Relaxed crystal structures

Cs2AgBiBr6 (Fm-3m), relaxed in r2SCAN+rVV10:
{"group": "Fm-3m", "cell": {"a": 11.236}, "sites": [["Cs", "8c", 0.25, 0.25, 0.25], ["Ag", "4a", 0, 0, 0], ["Bi", "4b", 0.5, 0.5, 0.5], ["Br", "24e", 0.2472, 0, 0]]}

Cs2AgSbBr6 (Fm-3m), relaxed in r2SCAN+rVV10:
{"group": "Fm-3m", "cell": {"a": 11.132}, "sites": [["Cs", "8c", 0.25, 0.25, 0.25], ["Ag", "4a", 0, 0, 0], ["Sb", "4b", 0.5, 0.5, 0.5], ["Br", "24e", 0.2496, 0, 0]]}

Cs2AgSbCl6 (Fm-3m), relaxed in r2SCAN+rVV10:
{"group": "Fm-3m", "cell": {"a": 10.616}, "sites": [["Cs", "8c", 0.25, 0.25, 0.25], ["Ag", "4a", 0, 0, 0], ["Sb", "4b", 0.5, 0.5, 0.5], ["Cl", "24e", 0.2512, 0, 0]]}

Cs2BiInCl6 (Fm-3m), relaxed in r2SCAN+rVV10:
{"group": "Fm-3m", "cell": {"a": 11.193}, "sites": [["Cs", "8c", 0.25, 0.25, 0.25], ["In", "4a", 0, 0, 0], ["Bi", "4b", 0.5, 0.5, 0.5], ["Cl", "24e", 0.2585, 0, 0]]}

CsInCl3 (Fm-3m), relaxed in r2SCAN+rVV10:
{"group": "Fm-3m", "cell": {"a": 10.899}, "sites": [["Cs", "8c", 0.25, 0.25, 0.25], ["In", "4a", 0, 0, 0], ["In", "4b", 0.5, 0.5, 0.5], ["Cl", "24e", 0.2681, 0, 0]]}

CsInF3 (Fm-3m), relaxed in r2SCAN+rVV10:
{"group": "Fm-3m", "cell": {"a": 9.314}, "sites": [["Cs", "8c", 0.25, 0.25, 0.25], ["In", "4a", 0, 0, 0], ["In", "4b", 0.5, 0.5, 0.5], ["F", "24e", 0.2767, 0, 0]]}

Cs2ScInBr6 (Fm-3m), relaxed in r2SCAN+rVV10:
{"group": "Fm-3m", "cell": {"a": 11.416}, "sites": [["Cs", "8c", 0.25, 0.25, 0.25], ["In", "4a", 0, 0, 0], ["Sc", "4b", 0.5, 0.5, 0.5], ["Br", "24e", 0.2689, 0, 0]]}

Cs2AgScI6 (Fm-3m), relaxed in r2SCAN+rVV10:
{"group": "Fm-3m", "cell": {"a": 11.729}, "sites": [["Cs", "8c", 0.25, 0.25, 0.25], ["Ag", "4a", 0, 0, 0], ["Sc", "4b", 0.5, 0.5, 0.5], ["I", "24e", 0.2546, 0, 0]]}

Cs2ScGaBr6 (Fm-3m), relaxed in r2SCAN+rVV10:
{"group": "Fm-3m", "cell": {"a": 11.168}, "sites": [["Cs", "8c", 0.25, 0.25, 0.25], ["Ga", "4a", 0, 0, 0], ["Sc", "4b", 0.5, 0.5, 0.5], ["Br", "24e", 0.2636, 0, 0]]}

Cs2InGaCl6 (Fm-3m), relaxed in r2SCAN+rVV10:
{"group": "Fm-3m", "cell": {"a": 10.661}, "sites": [["Cs", "8c", 0.25, 0.25, 0.25], ["Ga", "4a", 0, 0, 0], ["In", "4b", 0.5, 0.5, 0.5], ["Cl", "24e", 0.2629, 0, 0]]}
